Relaxed structures from a DFT study of cyclo[CCHCHCHCH] adsorbed on Al-terminated RuAl(100)

They can include metastable forms and reference structures, such as a clean host or a free molecule. Learned potentials proposed many of the starting structures, and made any amorphous part.

A slab (Al48C5H4Ru36), relaxed in rev-vdW-DF2 with the first 48 atoms held:
93
Lattice="10.7907 0 0 -4.1503 9.9606 0 0 0 25" pbc="T T F"
Al 0 0 6
Al 4.15 0.83 6
Al 8.3 1.66 6
Al 1.66 2.49 6
Al 5.81 3.32 6
Al -0.83 4.15 6
Al 3.32 4.98 6
Al 7.471 5.81 6
Al 0.83 6.64 6
Al 4.98 7.471 6
Al -1.66 8.3 6
Al 2.49 9.131 6
Ru 2.075 0.415 7.496
Ru 6.225 1.245 7.496
Ru -0.415 2.075 7.496
Ru 3.735 2.905 7.496
Ru 7.886 3.735 7.496
Ru 1.245 4.565 7.496
Ru 5.395 5.395 7.496
Ru -1.245 6.225 7.496
Ru 2.905 7.056 7.496
Ru 7.055 7.886 7.496
Ru 0.415 8.716 7.496
Ru 4.565 9.546 7.496
Al 0 0 8.993
Al 4.15 0.83 8.993
Al 8.3 1.66 8.993
Al 1.66 2.49 8.993
Al 5.81 3.32 8.993
Al -0.83 4.15 8.993
Al 3.32 4.98 8.993
Al 7.471 5.81 8.993
Al 0.83 6.64 8.993
Al 4.98 7.471 8.993
Al -1.66 8.3 8.993
Al 2.49 9.131 8.993
Ru 2.075 0.415 10.489
Ru 6.225 1.245 10.489
Ru -0.415 2.075 10.489
Ru 3.735 2.905 10.489
Ru 7.886 3.735 10.489
Ru 1.245 4.565 10.489
Ru 5.395 5.395 10.489
Ru -1.245 6.225 10.489
Ru 2.905 7.056 10.489
Ru 7.055 7.886 10.489
Ru 0.415 8.716 10.489
Ru 4.565 9.546 10.489
Al 4.151 0.834 11.98
Al 8.296 1.655 11.97
Al 1.668 2.492 11.972
Al 5.808 3.318 11.977
Al -0.826 4.163 11.975
Al 3.33 4.952 11.983
Al 7.478 5.819 11.986
Al 0.797 6.637 11.972
Al 5.011 7.472 11.972
Al -1.669 8.293 11.986
Al 2.48 9.16 11.97
Al 6.639 9.95 11.974
Ru 2.903 7.057 13.395
Ru 2.069 0.416 13.525
Ru 6.227 1.243 13.542
Ru -0.415 2.074 13.512
Ru 7.894 3.734 13.523
Ru 1.27 4.584 13.526
Ru 5.375 5.399 13.534
Ru 0.425 8.707 13.541
Ru 4.553 9.528 13.532
Ru 3.734 2.917 13.555
Ru -1.224 6.233 13.574
Ru 7.03 7.88 13.571
Al 10.775 0 14.8
Al 4.15 0.827 14.793
Al 8.303 1.648 14.791
Al 1.656 2.507 14.791
Al 5.813 3.332 14.797
Al -0.8 4.152 14.789
Al 7.456 5.801 14.796
Al -1.66 8.306 14.806
Al 0.928 6.652 14.883
Al 4.881 7.443 14.879
Al 2.495 9.101 14.851
Al 3.323 4.975 14.996
C 3.103 6.058 16.69
C 1.822 6.632 16.998
C 4.054 7.089 16.997
H 0.912 6.039 17.162
H 5.126 6.905 17.154
C 1.996 7.984 17.463
C 3.363 8.264 17.46
H 1.209 8.651 17.815
H 3.825 9.187 17.813

A slab (Al48C5H4Ru36), relaxed in rev-vdW-DF2 with the first 48 atoms held:
93
Lattice="10.7907 0 0 -4.1503 9.9606 0 0 0 25" pbc="T T F"
Al 0 0 6
Al 4.15 0.83 6
Al 8.3 1.66 6
Al 1.66 2.49 6
Al 5.81 3.32 6
Al -0.83 4.15 6
Al 3.32 4.98 6
Al 7.471 5.81 6
Al 0.83 6.64 6
Al 4.98 7.471 6
Al -1.66 8.3 6
Al 2.49 9.131 6
Ru 2.075 0.415 7.496
Ru 6.225 1.245 7.496
Ru -0.415 2.075 7.496
Ru 3.735 2.905 7.496
Ru 7.886 3.735 7.496
Ru 1.245 4.565 7.496
Ru 5.395 5.395 7.496
Ru -1.245 6.225 7.496
Ru 2.905 7.056 7.496
Ru 7.055 7.886 7.496
Ru 0.415 8.716 7.496
Ru 4.565 9.546 7.496
Al 0 0 8.993
Al 4.15 0.83 8.993
Al 8.3 1.66 8.993
Al 1.66 2.49 8.993
Al 5.81 3.32 8.993
Al -0.83 4.15 8.993
Al 3.32 4.98 8.993
Al 7.471 5.81 8.993
Al 0.83 6.64 8.993
Al 4.98 7.471 8.993
Al -1.66 8.3 8.993
Al 2.49 9.131 8.993
Ru 2.075 0.415 10.489
Ru 6.225 1.245 10.489
Ru -0.415 2.075 10.489
Ru 3.735 2.905 10.489
Ru 7.886 3.735 10.489
Ru 1.245 4.565 10.489
Ru 5.395 5.395 10.489
Ru -1.245 6.225 10.489
Ru 2.905 7.056 10.489
Ru 7.055 7.886 10.489
Ru 0.415 8.716 10.489
Ru 4.565 9.546 10.489
Al -0.005 0.018 11.99
Al 4.149 0.829 11.963
Al 8.32 1.663 11.977
Al 1.641 2.488 11.99
Al 5.807 3.319 11.959
Al -0.825 4.131 11.977
Al 3.317 4.974 11.961
Al 7.47 5.814 11.96
Al 0.828 6.637 11.962
Al 4.985 7.476 11.961
Al -1.659 8.302 11.963
Al 2.493 9.134 11.962
Ru 2.075 0.415 13.519
Ru 6.212 1.243 13.508
Ru 3.741 2.906 13.525
Ru 7.88 3.739 13.523
Ru 1.239 4.555 13.53
Ru 5.395 5.396 13.511
Ru -1.248 6.239 13.508
Ru 2.904 7.056 13.491
Ru 7.057 7.881 13.526
Ru 0.424 8.71 13.534
Ru 4.573 9.556 13.53
Ru -0.409 2.072 13.684
Al 4.141 0.823 14.784
Al 8.23 1.671 14.791
Al 5.806 3.325 14.784
Al -0.867 4.211 14.792
Al 3.317 4.991 14.769
Al 7.465 5.813 14.784
Al 0.84 6.624 14.781
Al 4.97 7.469 14.77
Al -1.657 8.312 14.784
Al 2.509 9.128 14.781
Al 1.746 2.466 14.872
Al -4.095 9.892 14.873
C -0.285 1.993 15.984
H 9.37 0.141 16.645
H 0.99 3.753 16.643
C 10.21 0.823 16.809
C 0.682 2.716 16.808
C 0.131 0.889 18.047
C 0.895 2.035 18.047
H 0.057 0.154 18.848
H 1.545 2.386 18.846
